Relaxed structures from a DFT study of gaseous InMe2(PH3); name: dimethyl(phosphine)indium

They can include metastable forms and fragments. An ion may have rearranged or come apart. Learned potentials proposed many of the starting structures.

The neutral form of InMe2(PH3) (2 C, 9 H, 1 In and 1 P atoms, doublet), relaxed in ωB97X-D3(BJ):
13
pbc="F F F"
In 0.249 -0.745 0.783
C 1.171 -1.568 -1.016
H 2.202 -1.205 -1.143
H 1.204 -2.667 -0.95
H 0.586 -1.295 -1.91
C -1.924 -0.583 0.904
H -2.232 0.206 1.608
H -2.352 -0.36 -0.088
H -2.352 -1.535 1.255
P 0.727 1.93 0.182
H 0.348 2.842 1.19
H 0.283 2.692 -0.926
H 2.09 2.289 0.111

The cation of InMe2(PH3) (2 C, 9 H, 1 In and 1 P atoms, charge +1, singlet), relaxed in ωB97X-D3(BJ):
13
pbc="F F F"
In -0.212 -0.676 0.005
C 1.354 -1.607 -1.034
H 2.297 -1.458 -0.487
H 1.165 -2.684 -1.141
H 1.454 -1.157 -2.034
C -2.034 -0.525 1.033
H -1.852 -0.135 2.046
H -2.702 0.171 0.503
H -2.522 -1.506 1.107
P 0.625 1.934 0.012
H 0.266 2.734 1.113
H 0.152 2.726 -1.053
H 2.008 2.182 -0.07

The anion of InMe2(PH3) (2 C, 9 H, 1 In and 1 P atoms, charge -1, singlet), relaxed in ωB97X-D3(BJ):
13
pbc="F F F"
In 0.397 -0.94 1.336
C 1.105 -1.321 -0.809
H 2.202 -1.259 -0.937
H 0.801 -2.353 -1.08
H 0.623 -0.636 -1.533
C -1.727 -0.391 0.686
H -2.281 0.214 1.429
H -1.74 0.14 -0.285
H -2.288 -1.338 0.549
P 0.917 2.503 0.146
H 0.012 1.997 -0.819
H 0.192 1.994 1.251
H 1.787 1.389 0.066
